Relaxed structures: Pnma Pt3Ge2(101) on I4/m Nb5Te4(110)

1 cell of Pt3Ge2(101) on 4 of Nb5Te4(110), with [010] along [001]; the film is strained by +3.8% and −2.6% in the plane and −0.2% along its normal. The learned potential PET-MAD placed the film on the substrate, for up to three pairs of terminations. DFT then relaxed up to 6 Å on each side of the interface, with the rest of the substrate held and the rest of the film rigid, and the same atoms of each slab alone.

The interface (32 Ge, 40 Nb, 48 Pt and 32 Te atoms), relaxed in r2SCAN+rVV10:
152
Lattice="-7.3693 0 0 0 -14.6179 0 0 0 38.4" pbc="T T F"
Te -5.527 -12.959 6.511
Te -1.842 -12.959 6.511
Te -3.685 -5.65 6.511
Te 0 -5.65 6.511
Nb -5.529 -7.691 7.209
Nb -1.844 -7.691 7.209
Nb -3.687 -0.382 7.209
Nb -0.002 -0.382 7.209
Te -3.686 -9.806 7.273
Te -0.001 -9.806 7.273
Te -5.528 -2.497 7.273
Te -1.843 -2.497 7.273
Nb -3.685 -12.262 8.631
Nb 0 -12.262 8.631
Nb -5.527 -4.953 8.631
Nb -1.843 -4.953 8.631
Nb -5.527 -14.515 9.152
Nb -1.842 -14.515 9.152
Nb -3.685 -7.206 9.152
Nb 0 -7.206 9.152
Nb -5.526 -9.517 9.487
Nb -1.841 -9.517 9.487
Nb -7.368 -2.208 9.487
Nb -3.683 -2.208 9.487
Te -5.527 -12.024 10.789
Te -1.842 -12.024 10.789
Te -3.685 -4.715 10.789
Te 0 -4.715 10.789
Nb -3.685 -14.116 11.294
Nb 0 -14.116 11.294
Nb -5.527 -6.807 11.294
Nb -1.842 -6.807 11.294
Te -3.685 -8.95 11.575
Te 0 -8.95 11.575
Te -5.527 -1.642 11.575
Te -1.842 -1.642 11.575
Te -3.685 -12.976 13.825
Te 0 -12.976 13.825
Te -5.527 -5.667 13.825
Te -1.842 -5.667 13.825
Nb -3.685 -7.811 14.106
Nb 0 -7.811 14.106
Nb -5.527 -0.502 14.106
Nb -1.842 -0.502 14.106
Te -5.528 -9.929 14.457
Te -7.367 -2.553 14.717
Te -3.687 -2.551 14.728
Te -1.842 -9.858 14.776
Nb -5.527 -12.362 15.818
Nb -1.842 -12.441 15.851
Nb -3.672 -5.063 15.903
Nb -0.013 -5.06 15.903
Nb -5.529 -7.318 16.286
Nb -1.841 -7.302 16.308
Nb -7.367 -0.063 16.382
Nb -3.688 -0.062 16.382
Nb -7.098 -9.644 16.724
Nb -3.956 -9.645 16.721
Nb -1.834 -2.328 16.848
Nb -5.537 -2.308 16.864
Te -7.343 -12.12 17.937
Te -3.713 -12.121 17.934
Te -5.531 -4.876 18.104
Te -1.841 -4.822 18.121
Te -1.844 -9.208 18.428
Nb -3.623 -6.962 18.531
Nb -0.065 -6.966 18.538
Nb -5.53 -14.211 18.648
Nb -1.842 -14.169 18.652
Te -3.66 -1.666 18.943
Te -5.524 -8.937 18.971
Te -0.027 -1.665 18.953
Pt -3.267 -12.51 20.552
Pt -0.441 -12.498 20.56
Pt -1.867 -8.024 20.7
Pt -6.971 -9.572 21.204
Pt -4.108 -9.616 21.197
Ge -7.329 -6.498 21.188
Ge -3.726 -6.441 21.159
Pt -5.536 -14.063 21.263
Ge -5.547 -11.628 21.298
Ge -1.85 -10.619 21.55
Pt -1.851 -0.026 21.531
Ge -5.536 -3.343 21.7
Pt -0.42 -4.162 22.102
Pt -3.279 -4.148 22.111
Pt -6.939 -1.408 22.399
Pt -4.133 -1.404 22.406
Pt -5.529 -5.693 22.74
Ge -1.847 -2.252 22.791
Ge -0.134 -13.55 22.966
Ge -3.569 -13.543 22.963
Pt -1.854 -6.377 23.001
Ge -5.535 -9.621 23.269
Pt -3.256 -10.556 23.723
Pt -0.448 -10.553 23.724
Pt -5.538 -12.232 23.872
Pt -6.963 -7.694 23.939
Pt -4.111 -7.699 23.945
Ge -1.852 -8.588 24.417
Ge -3.554 -5.168 24.493
Ge -0.152 -5.162 24.488
Ge -5.536 -1.502 24.55
Pt -1.851 -12.716 24.723
Pt -3.254 -2.436 25.002
Pt -0.447 -2.433 25.005
Pt -4.134 -14.165 25.45
Pt -6.94 -14.165 25.452
Pt -5.537 -3.974 25.598
Ge -7.181 -11.472 25.935
Ge -3.893 -11.468 25.935
Ge -1.852 -0.504 25.928
Ge -5.535 -7.91 26.038
Pt -1.852 -4.436 26.36
Pt -0.439 -8.854 26.527
Pt -3.266 -8.848 26.53
Pt -6.978 -5.989 26.929
Pt -4.097 -5.983 26.929
Pt -5.537 -10.171 27.385
Ge -7.229 -3.24 27.42
Ge -3.838 -3.239 27.422
Pt -1.855 -11.086 27.529
Ge -1.852 -6.919 27.474
Ge -5.537 -14.4 27.559
Pt -3.289 -0.723 28.009
Pt -0.415 -0.728 28.009
Pt -6.933 -12.418 28.352
Pt -4.147 -12.413 28.352
Ge -1.854 -13.344 28.853
Ge -0.186 -9.751 28.93
Ge -3.514 -9.741 28.928
Ge -5.538 -6.257 29.034
Pt -5.535 -2.109 28.979
Pt -1.855 -2.786 29.345
Pt -3.25 -7.076 29.716
Pt -0.451 -7.073 29.729
Pt -6.959 -4.319 29.688
Pt -4.118 -4.322 29.688
Pt -5.537 -8.625 29.983
Ge -1.853 -5.099 30.269
Ge -0.223 -1.361 30.489
Ge -3.474 -1.35 30.489
Ge -5.539 -12.674 30.564
Pt -1.851 -9.2 30.84
Pt -3.219 -13.521 30.963
Pt -0.485 -13.529 30.962
Pt -6.979 -10.746 31.211
Pt -4.094 -10.748 31.204
Pt -5.536 -0.408 31.278
Ge -1.852 -11.613 31.891
Ge -7.142 -8.318 31.947
Ge -3.928 -8.317 31.942

The strained slab of Pnma Pt3Ge2(101) alone (32 Ge and 48 Pt atoms), relaxed in r2SCAN+rVV10:
80
Lattice="-7.3693 0 0 0 -14.6179 0 0 0 25.6" pbc="T T F"
Ge -5.537 -11.62 7.014
Pt -1.853 -8.088 7.373
Pt -3.228 -12.416 7.505
Pt -0.476 -12.415 7.505
Pt -6.898 -9.592 7.62
Pt -4.176 -9.592 7.622
Ge -1.852 -10.448 7.981
Ge -7.155 -7.141 8.133
Ge -3.919 -7.14 8.133
Pt -5.537 -13.803 8.234
Pt -1.852 -14.591 8.323
Ge -5.537 -3.381 8.42
Pt -3.252 -4.211 8.894
Pt -0.454 -4.211 8.894
Pt -6.908 -1.39 9.027
Pt -4.165 -1.39 9.026
Pt -5.538 -5.737 9.37
Ge -1.852 -2.245 9.382
Ge -3.574 -13.504 9.704
Ge -0.131 -13.503 9.704
Ge -5.538 -9.763 9.724
Pt -1.853 -6.399 9.729
Pt -3.245 -10.672 10.251
Pt -0.463 -10.671 10.251
Pt -6.962 -7.817 10.626
Pt -4.113 -7.817 10.625
Pt -5.538 -12.149 10.822
Ge -1.853 -8.736 11.061
Ge -3.586 -5.232 11.172
Ge -0.119 -5.232 11.172
Ge -5.537 -1.545 11.183
Pt -1.853 -12.732 11.488
Pt -3.241 -2.454 11.679
Pt -0.466 -2.454 11.678
Pt -6.939 -14.228 12.102
Pt -4.138 -14.226 12.102
Pt -5.539 -3.958 12.266
Ge -7.182 -11.487 12.605
Ge -3.894 -11.482 12.605
Ge -1.854 -0.519 12.598
Ge -5.537 -7.925 12.708
Pt -1.853 -4.451 13.03
Pt -3.267 -8.862 13.2
Pt -0.44 -8.868 13.198
Pt -6.979 -6.004 13.6
Pt -4.098 -5.997 13.599
Pt -5.539 -10.186 14.055
Ge -1.853 -6.933 14.144
Ge -7.231 -3.255 14.091
Ge -3.84 -3.254 14.093
Ge -5.539 -14.414 14.229
Pt -1.857 -11.101 14.2
Pt -3.291 -0.737 14.679
Pt -0.416 -0.743 14.68
Pt -6.935 -12.433 15.022
Pt -4.149 -12.428 15.022
Ge -1.856 -13.359 15.523
Ge -3.516 -9.756 15.599
Ge -0.188 -9.766 15.601
Pt -5.536 -2.124 15.649
Ge -5.54 -6.271 15.704
Pt -1.856 -2.8 16.015
Pt -3.252 -7.091 16.387
Pt -0.453 -7.087 16.399
Pt -6.96 -4.334 16.358
Pt -4.12 -4.337 16.358
Pt -5.539 -8.64 16.653
Ge -1.855 -5.113 16.939
Ge -5.54 -12.688 17.235
Ge -3.475 -1.364 17.159
Ge -0.225 -1.375 17.16
Pt -1.853 -9.215 17.511
Pt -3.22 -13.536 17.633
Pt -0.487 -13.544 17.633
Pt -6.981 -10.761 17.881
Pt -4.096 -10.762 17.875
Pt -5.538 -0.423 17.948
Ge -1.854 -11.627 18.561
Ge -7.144 -8.333 18.617
Ge -3.93 -8.332 18.613

The interface (32 Ge, 40 Nb, 48 Pt and 32 Te atoms), relaxed in r2SCAN+rVV10:
152
Lattice="-7.3693 0 0 0 -14.6179 0 0 0 40.32" pbc="T T F"
Te -5.527 -12.959 7.409
Te -1.842 -12.959 7.409
Te -3.685 -5.65 7.409
Te 0 -5.65 7.409
Nb -5.529 -7.691 8.106
Nb -1.844 -7.691 8.106
Nb -3.687 -0.382 8.106
Nb -0.002 -0.382 8.106
Te -3.686 -9.806 8.171
Te -0.001 -9.806 8.171
Te -5.528 -2.497 8.171
Te -1.843 -2.497 8.171
Nb -3.685 -12.262 9.528
Nb 0 -12.262 9.528
Nb -5.527 -4.953 9.528
Nb -1.843 -4.953 9.528
Nb -5.527 -14.515 10.05
Nb -1.842 -14.515 10.05
Nb -3.685 -7.206 10.05
Nb 0 -7.206 10.05
Nb -5.526 -9.517 10.384
Nb -1.841 -9.517 10.384
Nb -7.368 -2.208 10.384
Nb -3.683 -2.208 10.384
Te -5.527 -12.024 11.687
Te -1.842 -12.024 11.687
Te -3.685 -4.715 11.687
Te 0 -4.715 11.687
Nb -3.685 -14.116 12.192
Nb 0 -14.116 12.192
Nb -5.527 -6.807 12.192
Nb -1.842 -6.807 12.192
Te -3.685 -8.95 12.473
Te 0 -8.95 12.473
Te -5.527 -1.642 12.473
Te -1.842 -1.642 12.473
Te -3.685 -12.976 14.723
Te 0 -12.976 14.723
Te -5.527 -5.667 14.723
Te -1.842 -5.667 14.723
Nb -3.685 -7.811 15.004
Nb 0 -7.811 15.004
Nb -5.527 -0.502 15.004
Nb -1.842 -0.502 15.004
Te -5.527 -9.881 15.532
Te -7.357 -2.584 15.521
Te -3.697 -2.578 15.548
Te -1.842 -9.829 15.815
Nb -1.847 -12.471 16.801
Nb -5.524 -12.36 16.788
Nb -3.624 -5.096 16.786
Nb -0.06 -5.088 16.785
Nb -5.527 -7.33 17.204
Nb -7.364 -0.055 17.201
Nb -3.692 -0.053 17.203
Nb -1.843 -7.329 17.296
Nb -1.82 -2.405 17.618
Nb -5.55 -2.284 17.68
Nb -7.115 -9.537 17.825
Nb -3.94 -9.54 17.825
Te -7.348 -12.129 18.928
Te -3.708 -12.131 18.935
Te -5.529 -4.786 18.902
Te -1.84 -4.93 19.002
Nb -1.839 -14.261 19.432
Nb -5.532 -14.35 19.495
Nb -7.115 -6.937 19.526
Nb -3.939 -6.935 19.523
Te -1.843 -9.026 19.714
Te -3.611 -1.836 19.686
Te -0.078 -1.835 19.715
Te -5.526 -9.214 20.175
Ge -7.34 -14.078 21.496
Ge -3.713 -14.1 21.496
Pt -1.844 -7.171 21.613
Ge -5.527 -3.741 21.826
Pt -6.929 -5.785 22.214
Pt -4.129 -5.786 22.215
Pt -3.334 -2.826 22.254
Pt -0.355 -2.832 22.259
Pt -5.531 -0.931 22.503
Ge -1.847 -4.786 22.688
Ge -7.251 -8.165 22.838
Ge -3.806 -8.167 22.837
Ge -5.528 -11.536 22.855
Pt -1.842 -0.517 22.875
Pt -3.279 -10.679 23.395
Pt -0.409 -10.679 23.395
Pt -6.999 -13.469 23.813
Pt -4.058 -13.467 23.808
Ge -1.844 -12.537 24.222
Pt -5.529 -9.314 24.251
Ge -7.225 -1.468 24.339
Ge -3.83 -1.468 24.336
Pt -1.843 -8.556 24.433
Ge -5.529 -5.252 24.441
Pt -3.253 -4.303 24.831
Pt -0.434 -4.302 24.831
Pt -6.963 -7.146 25.276
Pt -4.094 -7.146 25.274
Ge -1.844 -6.232 25.702
Pt -5.528 -2.924 25.725
Pt -1.844 -2.104 25.818
Ge -5.527 -13.376 25.889
Ge -3.562 -9.753 25.86
Ge -0.127 -9.755 25.861
Pt -3.248 -12.496 26.403
Pt -0.439 -12.494 26.404
Pt -6.944 -0.734 26.762
Pt -4.112 -0.736 26.762
Pt -5.529 -10.963 26.921
Ge -1.843 -14.438 27.241
Ge -3.486 -3.382 27.344
Ge -0.202 -3.379 27.346
Ge -5.527 -7.033 27.352
Pt -1.845 -10.502 27.716
Pt -3.26 -6.049 27.828
Pt -0.427 -6.04 27.825
Pt -6.956 -8.951 28.256
Pt -4.105 -8.959 28.257
Pt -5.528 -4.608 28.524
Ge -7.214 -11.68 28.785
Ge -3.84 -11.68 28.788
Ge -1.845 -8.017 28.78
Ge -5.528 -0.547 28.863
Pt -1.847 -4.011 29.158
Pt -3.277 -14.204 29.328
Pt -0.41 -14.201 29.33
Pt -6.936 -2.498 29.674
Pt -4.129 -2.501 29.677
Ge -1.847 -1.58 30.238
Pt -5.527 -12.849 30.329
Ge -7.311 -5.413 30.27
Ge -3.741 -5.418 30.27
Ge -5.53 -8.703 30.445
Pt -1.845 -12.175 30.739
Pt -3.224 -7.889 30.948
Pt -0.462 -7.884 30.951
Pt -6.955 -10.639 31.054
Pt -4.103 -10.64 31.056
Ge -1.843 -9.831 31.625
Pt -5.526 -6.447 31.609
Ge -3.467 -13.651 31.817
Ge -0.214 -13.646 31.818
Pt -1.841 -5.709 31.856
Ge -5.527 -2.296 31.88
Pt -6.938 -4.233 32.42
Pt -4.113 -4.231 32.419
Pt -3.203 -1.466 32.377
Pt -0.479 -1.463 32.371
Pt -5.526 -14.582 32.614
Ge -1.839 -3.474 32.968

The strained slab of Pnma Pt3Ge2(101) alone (32 Ge and 48 Pt atoms), relaxed in r2SCAN+rVV10:
80
Lattice="-7.3693 0 0 0 -14.6179 0 0 0 25.6" pbc="T T F"
Ge -3.486 -0.038 7.005
Ge -0.207 -0.04 7.006
Ge -5.531 -3.446 7.281
Pt -1.846 -6.886 7.742
Pt -3.278 -2.534 7.673
Pt -0.413 -2.534 7.676
Pt -6.902 -5.381 8.006
Pt -4.16 -5.381 8.006
Pt -5.53 -0.994 8.145
Ge -1.846 -4.496 8.302
Ge -7.135 -7.845 8.404
Ge -3.926 -7.845 8.404
Ge -5.532 -11.538 8.677
Pt -1.848 -0.483 8.921
Pt -3.25 -10.727 9.169
Pt -0.442 -10.727 9.169
Pt -6.94 -13.524 9.275
Pt -4.123 -13.52 9.269
Pt -5.531 -9.213 9.709
Ge -1.847 -12.656 9.805
Ge -7.239 -1.631 10
Ge -3.821 -1.637 9.999
Pt -1.846 -8.593 10.052
Ge -5.532 -5.188 10.121
Pt -3.239 -4.271 10.584
Pt -0.457 -4.271 10.583
Pt -6.962 -7.14 10.923
Pt -4.1 -7.14 10.923
Ge -1.847 -6.255 11.338
Pt -5.533 -2.89 11.4
Ge -5.53 -13.38 11.471
Ge -3.583 -9.711 11.484
Ge -0.11 -9.711 11.484
Pt -1.845 -2.037 11.562
Pt -3.25 -12.498 11.997
Pt -0.443 -12.496 11.997
Pt -6.917 -0.682 12.393
Pt -4.143 -0.685 12.392
Pt -5.532 -10.964 12.565
Ge -1.846 -14.438 12.885
Ge -5.53 -7.033 12.995
Ge -3.489 -3.382 12.987
Ge -0.205 -3.38 12.989
Pt -1.848 -10.502 13.359
Pt -3.263 -6.05 13.472
Pt -0.43 -6.041 13.469
Pt -6.959 -8.952 13.899
Pt -4.108 -8.959 13.901
Pt -5.531 -4.609 14.167
Ge -7.217 -11.681 14.429
Ge -3.843 -11.681 14.431
Ge -1.848 -8.018 14.424
Ge -5.531 -0.548 14.507
Pt -1.85 -4.011 14.802
Pt -3.28 -14.204 14.971
Pt -0.413 -14.202 14.973
Pt -6.939 -2.498 15.317
Pt -4.132 -2.501 15.32
Ge -7.313 -5.413 15.913
Ge -3.744 -5.418 15.914
Ge -1.85 -1.58 15.881
Pt -5.53 -12.849 15.973
Ge -5.533 -8.703 16.088
Pt -1.848 -12.176 16.382
Pt -3.227 -7.889 16.591
Pt -0.465 -7.884 16.594
Pt -6.958 -10.64 16.698
Pt -4.106 -10.64 16.7
Ge -1.846 -9.831 17.269
Pt -5.529 -6.447 17.253
Ge -3.47 -13.652 17.46
Ge -0.217 -13.646 17.462
Pt -1.844 -5.71 17.5
Ge -5.53 -2.296 17.524
Pt -3.206 -1.466 18.02
Pt -0.482 -1.463 18.015
Pt -6.941 -4.234 18.064
Pt -4.116 -4.231 18.062
Pt -5.529 -14.582 18.258
Ge -1.842 -3.474 18.611

The interface (32 Ge, 40 Nb, 48 Pt and 32 Te atoms), relaxed in r2SCAN+rVV10:
152
Lattice="-7.3693 0 0 0 -14.6179 0 0 0 40.32" pbc="T T F"
Te -5.527 -12.959 7.394
Te -1.842 -12.959 7.394
Te -3.685 -5.65 7.394
Te 0 -5.65 7.394
Nb -5.529 -7.691 8.092
Nb -1.844 -7.691 8.092
Nb -3.687 -0.382 8.092
Nb -0.002 -0.382 8.092
Te -3.686 -9.806 8.157
Te -0.001 -9.806 8.157
Te -5.528 -2.497 8.157
Te -1.843 -2.497 8.157
Nb -3.685 -12.262 9.514
Nb 0 -12.262 9.514
Nb -5.527 -4.953 9.514
Nb -1.843 -4.953 9.514
Nb -5.527 -14.515 10.036
Nb -1.842 -14.515 10.036
Nb -3.685 -7.206 10.036
Nb 0 -7.206 10.036
Nb -5.526 -9.517 10.37
Nb -1.841 -9.517 10.37
Nb -7.368 -2.208 10.37
Nb -3.683 -2.208 10.37
Te -5.527 -12.024 11.673
Te -1.842 -12.024 11.673
Te -3.685 -4.715 11.673
Te 0 -4.715 11.673
Nb -3.685 -14.116 12.178
Nb 0 -14.116 12.178
Nb -5.527 -6.807 12.178
Nb -1.842 -6.807 12.178
Te -3.685 -8.95 12.459
Te 0 -8.95 12.459
Te -5.527 -1.642 12.459
Te -1.842 -1.642 12.459
Te -3.685 -12.976 14.709
Te 0 -12.976 14.709
Te -5.527 -5.667 14.709
Te -1.842 -5.667 14.709
Nb -3.685 -7.811 14.99
Nb 0 -7.811 14.99
Nb -5.527 -0.502 14.99
Nb -1.842 -0.502 14.99
Te -5.527 -9.884 15.507
Te -7.356 -2.578 15.526
Te -3.697 -2.575 15.542
Te -1.842 -9.831 15.783
Nb -1.845 -12.462 16.785
Nb -5.525 -12.357 16.77
Nb -3.619 -5.098 16.775
Nb -0.066 -5.093 16.774
Nb -5.527 -7.336 17.197
Nb -3.686 -0.045 17.194
Nb 0 -0.046 17.193
Nb -1.842 -7.33 17.277
Nb -1.829 -2.392 17.621
Nb -5.541 -2.267 17.682
Nb -7.122 -9.542 17.791
Nb -3.931 -9.544 17.791
Te -7.34 -12.12 18.917
Te -3.715 -12.121 18.921
Te -5.528 -4.768 18.889
Te -1.841 -4.917 18.988
Nb -1.84 -14.23 19.432
Nb -5.53 -14.322 19.491
Nb -7.113 -6.913 19.507
Nb -3.941 -6.912 19.505
Te -1.843 -9.023 19.686
Te -3.61 -1.809 19.691
Te -0.078 -1.808 19.708
Te -5.526 -9.174 20.136
Ge -3.676 -14.086 21.523
Ge -0.008 -14.071 21.523
Pt -1.844 -7.065 21.49
Ge -5.527 -3.704 21.847
Pt -4.124 -5.75 22.201
Pt -6.933 -5.75 22.2
Pt -3.331 -2.785 22.272
Pt -0.357 -2.79 22.276
Pt -5.529 -0.892 22.483
Ge -1.845 -4.742 22.718
Ge -5.528 -11.533 22.845
Ge -3.641 -8.109 22.905
Ge -0.045 -8.108 22.905
Pt -1.842 -0.504 22.992
Pt -3.276 -10.665 23.416
Pt -0.41 -10.665 23.417
Pt -6.982 -13.452 23.841
Pt -4.073 -13.451 23.837
Pt -5.528 -9.21 24.092
Ge -1.843 -12.536 24.252
Ge -5.529 -5.268 24.425
Ge -7.194 -1.473 24.359
Ge -3.86 -1.472 24.357
Pt -1.843 -8.65 24.688
Pt -3.25 -4.327 24.856
Pt -0.438 -4.327 24.855
Pt -6.945 -7.156 25.307
Pt -4.112 -7.156 25.306
Ge -7.221 -9.87 25.849
Ge -3.834 -9.87 25.847
Ge -1.844 -6.254 25.755
Pt -5.528 -2.955 25.753
Pt -1.843 -2.121 25.819
Ge -5.527 -13.394 25.958
Pt -3.242 -12.501 26.426
Pt -0.445 -12.502 26.427
Pt -6.947 -0.756 26.786
Pt -4.109 -0.757 26.787
Ge -1.844 -14.479 27.241
Pt -5.529 -11.207 27.351
Pt -1.842 -10.286 27.372
Ge -5.528 -7 27.397
Ge -3.487 -3.384 27.368
Ge -0.2 -3.381 27.37
Pt -3.266 -6.045 27.874
Pt -0.421 -6.034 27.869
Pt -4.119 -8.951 28.241
Pt -6.937 -8.944 28.244
Pt -5.527 -4.587 28.557
Ge -1.843 -8.02 28.752
Ge -3.514 -11.665 28.866
Ge -0.167 -11.669 28.869
Ge -5.527 -0.511 28.889
Pt -1.847 -3.998 29.185
Pt -3.259 -14.206 29.349
Pt -0.428 -14.205 29.348
Pt -6.934 -2.473 29.688
Pt -4.129 -2.474 29.691
Pt -5.526 -12.803 30.231
Ge -7.308 -5.382 30.311
Ge -3.742 -5.387 30.312
Ge -1.846 -1.582 30.276
Ge -5.528 -8.682 30.415
Pt -1.843 -12.172 30.904
Pt -3.22 -7.871 30.939
Pt -0.463 -7.866 30.943
Pt -6.95 -10.613 31.04
Pt -4.107 -10.614 31.038
Ge -1.843 -9.795 31.644
Pt -5.525 -6.452 31.626
Ge -3.491 -13.67 31.844
Ge -0.183 -13.663 31.839
Pt -1.84 -5.707 31.887
Ge -5.525 -2.318 31.898
Pt -3.204 -1.485 32.41
Pt -0.474 -1.482 32.404
Pt -6.93 -4.25 32.479
Pt -4.117 -4.248 32.479
Pt -5.524 -14.596 32.617
Ge -1.837 -3.481 33.005

The strained slab of Pnma Pt3Ge2(101) alone (32 Ge and 48 Pt atoms), relaxed in r2SCAN+rVV10:
80
Lattice="-7.3693 0 0 0 -14.6179 0 0 0 25.6" pbc="T T F"
Ge -3.454 -14.522 6.987
Ge -0.24 -14.522 6.988
Ge -5.532 -3.323 7.202
Pt -3.302 -2.427 7.622
Pt -0.392 -2.427 7.622
Pt -6.906 -5.253 7.966
Pt -4.158 -5.251 7.966
Pt -5.532 -0.869 8.062
Ge -7.051 -7.691 8.277
Ge -4.016 -7.688 8.275
Ge -1.847 -4.314 8.287
Pt -1.848 -6.774 8.629
Ge -5.532 -11.506 8.652
Pt -1.847 -0.435 8.917
Pt -3.263 -10.709 9.18
Pt -0.43 -10.708 9.18
Pt -6.927 -13.502 9.304
Pt -4.137 -13.501 9.302
Pt -5.532 -9.093 9.559
Ge -1.847 -12.62 9.834
Ge -7.221 -1.556 9.969
Ge -3.843 -1.556 9.97
Ge -5.533 -5.151 10.091
Pt -1.846 -8.762 10.457
Pt -3.233 -4.224 10.563
Pt -0.464 -4.224 10.564
Pt -6.958 -7.09 10.907
Pt -4.105 -7.09 10.906
Pt -5.533 -2.863 11.347
Ge -7.17 -9.799 11.444
Ge -3.892 -9.798 11.443
Ge -1.848 -6.22 11.373
Ge -5.532 -13.359 11.537
Pt -1.847 -2.014 11.519
Pt -3.248 -12.486 12.004
Pt -0.447 -12.486 12.004
Pt -6.925 -0.685 12.392
Pt -4.138 -0.687 12.393
Ge -1.848 -14.441 12.852
Pt -5.533 -11.169 12.961
Pt -1.846 -10.249 12.982
Ge -5.531 -6.963 13.007
Ge -3.49 -3.346 12.979
Ge -0.203 -3.343 12.98
Pt -3.27 -6.007 13.485
Pt -0.424 -5.997 13.479
Pt -6.941 -8.906 13.854
Pt -4.122 -8.913 13.851
Pt -5.531 -4.549 14.167
Ge -1.847 -7.982 14.362
Ge -3.518 -11.627 14.476
Ge -0.17 -11.631 14.479
Ge -5.531 -0.473 14.499
Pt -1.851 -3.96 14.795
Pt -3.262 -14.168 14.96
Pt -0.432 -14.167 14.958
Pt -6.938 -2.435 15.299
Pt -4.133 -2.437 15.301
Pt -5.53 -12.765 15.841
Ge -7.311 -5.344 15.921
Ge -3.746 -5.349 15.922
Ge -1.85 -1.545 15.887
Ge -5.532 -8.644 16.025
Pt -1.847 -12.134 16.514
Pt -3.224 -7.833 16.549
Pt -6.954 -10.575 16.649
Pt -4.11 -10.576 16.648
Pt -0.466 -7.828 16.553
Pt -5.528 -6.415 17.236
Ge -1.846 -9.757 17.254
Ge -0.187 -13.625 17.449
Ge -3.495 -13.632 17.454
Pt -1.843 -5.669 17.497
Ge -5.529 -2.281 17.508
Pt -3.207 -1.447 18.02
Pt -0.477 -1.444 18.014
Pt -6.934 -4.212 18.09
Pt -4.121 -4.21 18.089
Pt -5.527 -14.558 18.227
Ge -1.841 -3.443 18.616
